Relaxed structures: Pm-3m NiAl(110) on Pnma YScO3(001)

4 cells of NiAl(110) on 1 of YScO3(001), with [001] along [100]; the film is strained by +0.0% and −2.4% in the plane and +0.4% along its normal. The learned potential PET-MAD placed the film on the substrate, for up to three pairs of terminations. DFT then relaxed up to 6 Å on each side of the interface, with the rest of the substrate held and the rest of the film rigid, and the same atoms of each slab alone.

The interface (24 Al, 24 Ni, 42 O, 14 Sc and 14 Y atoms), relaxed in r2SCAN+rVV10:
118
Lattice="5.7148 0 0 0 7.8883 0 0 0 43.2" pbc="T T F"
O 2.092 0.181 6.606
O 2.09 3.762 6.602
O 0.326 5.915 6.871
Y 3.076 1.974 7.343
Sc 0.224 3.983 7.387
Y 2.609 5.918 7.374
Sc 0.224 7.848 7.392
O 5.346 1.972 7.638
O 4.062 4.486 8.459
O 4.067 7.343 8.461
O 1.082 4.363 9.149
O 1.086 7.458 9.149
O 2.532 1.971 9.417
Y 5.357 5.912 9.928
Sc 2.9 3.961 10.094
Sc 2.902 7.87 10.095
Y 0.382 1.973 10.204
O 3.196 5.916 10.796
O 4.611 0.572 11.134
O 4.612 3.376 11.134
O 1.756 0.532 11.766
O 1.756 3.413 11.766
O 0.326 5.916 12.09
Y 3.221 1.972 12.689
Sc 0 0 12.792
Sc 0 3.944 12.792
Y 2.494 5.916 12.894
O 5.389 1.972 13.494
O 3.959 4.476 13.817
O 3.959 7.357 13.817
O 1.102 4.476 14.475
O 1.102 7.357 14.475
O 2.531 1.972 14.798
Y 5.351 5.916 15.398
Sc 2.857 0 15.5
Sc 2.857 3.944 15.5
Y 0.364 1.972 15.603
O 3.183 5.916 16.202
O 4.613 0.532 16.526
O 4.613 3.413 16.526
O 1.756 0.532 17.183
O 1.756 3.413 17.183
O 0.326 5.916 17.506
Y 3.221 1.972 18.106
Sc 0 0 18.209
Sc 0 3.944 18.209
Y 2.494 5.916 18.311
O 5.389 1.972 18.911
O 3.959 4.476 19.234
O 3.959 7.357 19.234
O 1.136 4.482 19.87
O 1.136 7.35 19.87
O 2.547 1.972 20.236
Y 5.355 5.916 20.812
Sc 2.865 0.012 20.921
Sc 2.865 3.931 20.921
Y 0.383 1.971 21.002
O 3.178 5.916 21.605
O 4.732 0.376 21.781
O 4.732 3.567 21.781
O 1.73 0.514 22.639
O 1.732 3.43 22.64
O 0.338 5.915 23.026
Sc 5.605 0.025 23.531
Sc 5.604 3.917 23.531
Y 2.527 5.913 23.671
Y 3.018 1.97 23.842
O 5.263 1.971 24.106
O 3.758 4.211 24.415
O 3.758 7.617 24.413
Al 3.828 4.031 26.23
Al 3.828 7.794 26.229
Ni 5.311 1.968 26.298
Al 1.065 0.02 26.489
Al 1.066 3.916 26.489
Ni 2.461 1.968 26.61
Ni 5.436 5.912 26.624
Ni 2.338 5.913 26.715
Al 3.928 1.968 28.414
Ni 5.288 3.94 28.44
Ni 5.288 7.884 28.44
Ni 2.468 0.01 28.512
Al 0.983 1.968 28.463
Ni 2.468 3.926 28.512
Al 3.893 5.912 28.483
Al 1.004 5.912 28.614
Al 1.018 0.003 30.522
Al 3.891 0.001 30.516
Ni 2.459 1.968 30.459
Ni 5.31 1.968 30.482
Al 1.018 3.933 30.522
Al 3.891 3.934 30.516
Ni 2.469 5.912 30.521
Ni 5.299 5.912 30.565
Al 1.025 1.968 32.556
Al 3.883 1.968 32.556
Ni 2.454 3.939 32.563
Ni 5.312 3.939 32.563
Al 1.025 5.912 32.556
Al 3.883 5.912 32.556
Ni 2.454 7.884 32.563
Ni 5.312 7.884 32.563
Ni 2.453 1.967 34.538
Ni 5.311 1.967 34.538
Ni 2.453 5.911 34.538
Ni 5.311 5.911 34.538
Al 1.025 3.94 34.59
Al 3.882 3.94 34.59
Al 1.025 7.884 34.59
Al 3.882 7.884 34.59
Ni 2.454 3.942 36.515
Ni 5.312 3.942 36.515
Ni 2.454 7.886 36.515
Ni 5.312 7.886 36.515
Al 1.025 1.971 36.677
Al 3.883 1.971 36.677
Al 1.025 5.915 36.677
Al 3.883 5.915 36.677

The strained slab of Pm-3m NiAl(110) alone (24 Al and 24 Ni atoms), relaxed in r2SCAN+rVV10:
48
Lattice="5.7148 0 0 0 7.8883 0 0 0 24" pbc="T T F"
Al 1.06 3.938 6.788
Al 3.918 3.938 6.788
Al 1.06 7.883 6.788
Al 3.918 7.883 6.788
Ni 2.489 1.966 7.024
Ni 5.346 1.966 7.024
Ni 2.489 5.91 7.024
Ni 5.346 5.91 7.024
Al 1.06 1.966 8.927
Al 3.918 1.966 8.927
Ni 2.489 3.938 8.948
Ni 5.346 3.938 8.948
Al 1.06 5.91 8.927
Al 3.918 5.91 8.927
Ni 2.489 7.882 8.948
Ni 5.346 7.882 8.948
Ni 2.489 1.966 10.946
Ni 5.346 1.966 10.946
Ni 2.489 5.91 10.946
Ni 5.346 5.91 10.946
Al 1.06 3.938 10.968
Al 3.918 3.938 10.968
Al 1.06 7.882 10.968
Al 3.918 7.882 10.968
Al 1.06 1.966 13.005
Al 3.917 1.966 13.005
Ni 2.489 3.938 13.012
Ni 5.347 3.938 13.012
Al 1.06 5.91 13.005
Al 3.917 5.91 13.005
Ni 2.489 7.882 13.012
Ni 5.347 7.882 13.012
Ni 2.488 1.966 14.987
Ni 5.346 1.966 14.987
Al 1.06 3.938 15.04
Al 3.917 3.938 15.04
Ni 2.488 5.91 14.987
Ni 5.346 5.91 14.987
Al 1.06 7.882 15.04
Al 3.917 7.882 15.04
Ni 2.489 3.94 16.965
Ni 5.346 3.94 16.965
Ni 2.489 7.884 16.965
Ni 5.346 7.884 16.965
Al 1.06 1.969 17.126
Al 3.918 1.969 17.126
Al 1.06 5.913 17.126
Al 3.918 5.913 17.126
